Relaxed crystal structures

V2S3 (P21/m), relaxed in r2SCAN:
{"group": "P2_1/m", "cell": {"a": 5.979, "b": 3.475, "c": 8.516, "beta": 102.98}, "sites": [["V", "2e", 0.115, 0.25, 0.1429], ["V", "2e", 0.2905, 0.25, 0.5097], ["S", "2e", 0.5176, 0.25, 0.3217], ["S", "2e", 0.7473, 0.25, -0.0015], ["S", "2e", 0.961, 0.25, 0.6541]]}

VNi5 (P2/m), relaxed in r2SCAN:
{"group": "P2/m", "cell": {"a": 4.322, "b": 2.471, "c": 6.079, "beta": 91.19}, "sites": [["V", "1a", 0, 0, 0], ["Ni", "1e", 0.5, 0.5, 0], ["Ni", "2m", 0.3285, 0, 0.3268], ["Ni", "2n", 0.8281, 0.5, 0.3379]]}

V3Ni13Cu2 (Cmmm), relaxed in r2SCAN:
{"group": "Cmmm", "cell": {"a": 3.509, "b": 31.686, "c": 3.506}, "sites": [["V", "2a", 0, 0, 0], ["V", "4j", 0, 0.3887, 0.5], ["Ni", "2c", 0.5, 0, 0.5], ["Ni", "4i", 0, 0.4441, 0], ["Ni", "4j", 0, 0.0559, 0.5], ["Ni", "4i", 0, 0.1129, 0], ["Ni", "4i", 0, 0.3338, 0], ["Ni", "4j", 0, 0.166, 0.5], ["Ni", "4j", 0, 0.2769, 0.5], ["Cu", "4i", 0, 0.2216, 0]]}

V3Ni13Zn2 (Cmmm), relaxed in r2SCAN:
{"group": "Cmmm", "cell": {"a": 3.536, "b": 31.983, "c": 3.497}, "sites": [["V", "2a", 0, 0, 0], ["V", "4j", 0, 0.3898, 0.5], ["Ni", "2c", 0.5, 0, 0.5], ["Ni", "4i", 0, 0.4448, 0], ["Ni", "4j", 0, 0.0551, 0.5], ["Ni", "4i", 0, 0.1114, 0], ["Ni", "4i", 0, 0.336, 0], ["Ni", "4j", 0, 0.1643, 0.5], ["Ni", "4j", 0, 0.2775, 0.5], ["Zn", "4i", 0, 0.2195, 0]]}

V3Ni9Cu2 (Cmmm), relaxed in r2SCAN:
{"group": "Cmmm", "cell": {"a": 3.438, "b": 25.165, "c": 3.55}, "sites": [["V", "2a", 0, 0, 0], ["V", "4j", 0, 0.3593, 0.5], ["Ni", "2c", 0.5, 0, 0.5], ["Ni", "4i", 0, 0.429, 0], ["Ni", "4j", 0, 0.0711, 0.5], ["Ni", "4i", 0, 0.1427, 0], ["Ni", "4j", 0, 0.2105, 0.5], ["Cu", "4i", 0, 0.2848, 0]]}

V3Ni10Zn (C2/m), relaxed in r2SCAN:
{"group": "C2/m", "cell": {"a": 7.063, "b": 6.924, "c": 12.696, "beta": 98.09}, "sites": [["V", "4g", 0, 0.2481, 0], ["V", "4i", 0.3329, 0, 0.2801], ["V", "4i", 0.8093, 0, 0.2822], ["Ni", "4i", 0.2508, 0, 0.0002], ["Ni", "8j", 0.2859, 0.2504, 0.1424], ["Ni", "4i", 0.0355, 0, 0.1413], ["Ni", "4i", 0.5364, 0, 0.1422], ["Ni", "8j", 0.0721, 0.242, 0.2862], ["Ni", "4i", 0.6043, 0, 0.4218], ["Ni", "8j", 0.3583, 0.2479, 0.4257], ["Zn", "4i", 0.1141, 0, 0.4324]]}

V3Ni10Ga (C2/m), relaxed in r2SCAN:
{"group": "C2/m", "cell": {"a": 7.091, "b": 6.904, "c": 12.766, "beta": 98.29}, "sites": [["V", "4g", 0, 0.2476, 0], ["V", "4i", 0.3373, 0, 0.2778], ["V", "4i", 0.8078, 0, 0.2805], ["Ni", "4i", 0.251, 0, 0.0003], ["Ni", "8j", 0.2866, 0.2504, 0.1418], ["Ni", "4i", 0.0361, 0, 0.1406], ["Ni", "4i", 0.5372, 0, 0.141], ["Ni", "8j", 0.0736, 0.24, 0.2862], ["Ni", "4i", 0.6041, 0, 0.4222], ["Ni", "8j", 0.3609, 0.2517, 0.426], ["Ga", "4i", 0.121, 0, 0.4305]]}

V3Ni10Al (C2/m), relaxed in r2SCAN:
{"group": "C2/m", "cell": {"a": 7.105, "b": 6.873, "c": 12.79, "beta": 98.37}, "sites": [["V", "4g", 0, 0.2474, 0], ["V", "4i", 0.3388, 0, 0.277], ["V", "4i", 0.8067, 0, 0.2813], ["Ni", "4i", 0.2509, 0, 0.0005], ["Ni", "8j", 0.287, 0.2508, 0.142], ["Ni", "4i", 0.0364, 0, 0.1405], ["Ni", "4i", 0.5377, 0, 0.1408], ["Ni", "8j", 0.0744, 0.2372, 0.2866], ["Ni", "4i", 0.604, 0, 0.4223], ["Ni", "8j", 0.3619, 0.2524, 0.4263], ["Al", "4i", 0.123, 0, 0.4319]]}

V3Ni10Si (C2/m), relaxed in r2SCANh:
{"group": "C2/m", "cell": {"a": 7.091, "b": 6.808, "c": 12.694, "beta": 98.37}, "sites": [["V", "4g", 0, 0.2476, 0], ["V", "4i", 0.3408, 0, 0.2806], ["V", "4i", 0.8063, 0, 0.281], ["Ni", "4i", 0.2518, 0, 0], ["Ni", "8j", 0.287, 0.2506, 0.1423], ["Ni", "4i", 0.0364, 0, 0.1393], ["Ni", "4i", 0.5375, 0, 0.1411], ["Ni", "8j", 0.0762, 0.2321, 0.2915], ["Ni", "4i", 0.6062, 0, 0.4268], ["Ni", "8j", 0.3624, 0.2606, 0.4304], ["Si", "4i", 0.1258, 0, 0.4304]]}

V6Ni20ZnGa (P21/m), relaxed in r2SCAN:
{"group": "P2_1/m", "cell": {"a": 7.072, "b": 6.916, "c": 12.734, "beta": 98.15}, "sites": [["V", "4f", 0.25, 0.4979, -0.0002], ["V", "2e", 0.584, 0.25, 0.2793], ["V", "2e", 0.0854, 0.75, 0.2784], ["V", "2e", 0.0592, 0.25, 0.2812], ["V", "2e", 0.5576, 0.75, 0.2813], ["Ni", "2e", 0.5009, 0.25, 0.0003], ["Ni", "2e", 0.0008, 0.75, 0.0003], ["Ni", "4f", 0.5362, 0.5003, 0.1421], ["Ni", "4f", 0.0362, 0.0005, 0.142], ["Ni", "2e", 0.2858, 0.25, 0.1411], ["Ni", "2e", 0.7856, 0.75, 0.1409], ["Ni", "2e", 0.7868, 0.25, 0.1418], ["Ni", "2e", 0.2868, 0.75, 0.1414], ["Ni", "4f", 0.3225, 0.4914, 0.286], ["Ni", "4f", 0.8227, 0.9909, 0.2863], ["Ni", "2e", 0.8543, 0.25, 0.422], ["Ni", "2e", 0.354, 0.75, 0.4219], ["Ni", "4f", 0.6094, 0.5004, 0.4259], ["Ni", "4f", 0.1095, -0.0013, 0.4258], ["Zn", "2e", 0.3672, 0.25, 0.431], ["Ga", "2e", 0.8669, 0.75, 0.4321]]}
